Relaxed crystal structures

Ba2MgCu2 (R-3m), relaxed in r2SCAN+rVV10:
{"group": "R-3m", "cell": {"a": 4.504, "c": 28.613}, "sites": [["Ba", "6c", 0, 0, 0.4273], ["Mg", "3a", 0, 0, 0], ["Cu", "6c", 0, 0, 0.3192]]}

EuCuGa2 (Cmcm), relaxed in r2SCAN+rVV10:
{"group": "Cmcm", "cell": {"a": 4.066, "b": 11.093, "c": 6.821}, "sites": [["Eu", "4c", 0, 0.0554, 0.25], ["Cu", "4c", 0, 0.7793, 0.25], ["Ga", "8f", 0, 0.3381, 0.0584]]}

BaCuGa2 (Cmcm), relaxed in r2SCAN+rVV10:
{"group": "Cmcm", "cell": {"a": 4.113, "b": 12.252, "c": 7.118}, "sites": [["Ba", "4c", 0, 0.0416, 0.25], ["Cu", "4c", 0, 0.7672, 0.25], ["Ga", "8f", 0, 0.318, 0.0643]]}

FeCuAl (P4/nmm), relaxed in r2SCAN+rVV10:
{"group": "P4/nmm", "origin": 2, "cell": {"a": 2.957, "c": 8.38}, "sites": [["Fe", "2c", 0.25, 0.25, 0.0731], ["Cu", "2c", 0.25, 0.25, 0.4171], ["Al", "2c", 0.25, 0.25, 0.7525]]}

GdCuZn2 (Cmcm), relaxed in r2SCAN+rVV10:
{"group": "Cmcm", "cell": {"a": 4.22, "b": 9.555, "c": 6.829}, "sites": [["Gd", "4c", 0, 0.0735, 0.25], ["Cu", "4c", 0, 0.7837, 0.25], ["Zn", "8f", 0, 0.3616, 0.0596]]}

Cu2MnTe2 (P2/c), relaxed in r2SCAN+rVV10:
{"group": "P2/c", "cell": {"a": 7.233, "b": 4.224, "c": 7.265, "beta": 108.95}, "sites": [["Cu", "4g", 0.3921, 0.2445, 0.3777], ["Mn", "2e", 0, 0.2417, 0.25], ["Te", "4g", 0.2322, 0.2543, 0.9918]]}

Cu2MgTe2 (R-3m), no spin, relaxed in r2SCAN+rVV10:
{"group": "R-3m", "cell": {"a": 4.233, "c": 20.962}, "sites": [["Mg", "3a", 0, 0, 0], ["Cu", "6c", 0, 0, 0.1311], ["Te", "6c", 0, 0, 0.2539]]}

Cu2MgTe2 (P-3m1), no spin, relaxed in r2SCAN+rVV10:
{"group": "P-3m1", "cell": {"a": 4.171, "c": 7.132}, "sites": [["Mg", "1a", 0, 0, 0], ["Cu", "2d", "1/3", "2/3", 0.5928], ["Te", "2d", "1/3", "2/3", 0.2356]]}

Cu2MnSnTe4 (I-42m), relaxed in r2SCAN+rVV10:
{"group": "I-42m", "cell": {"a": 6.143, "c": 12.247}, "sites": [["Cu", "4d", 0, 0.5, 0.25], ["Mn", "2a", 0, 0, 0], ["Sn", "2b", 0, 0, 0.5], ["Te", "8i", 0.2443, 0.2443, 0.1387]]}

GdCuZn2 (Pnma), relaxed in r2SCAN+rVV10:
{"group": "Pnma", "cell": {"a": 6.641, "b": 4.294, "c": 9.751}, "sites": [["Gd", "4c", 0.2874, 0.25, 0.3287], ["Zn", "4c", 0.2143, 0.25, 0.0363], ["Cu", "4c", 0.9135, 0.25, 0.8579], ["Zn", "4c", 0.5428, 0.25, 0.8948]]}
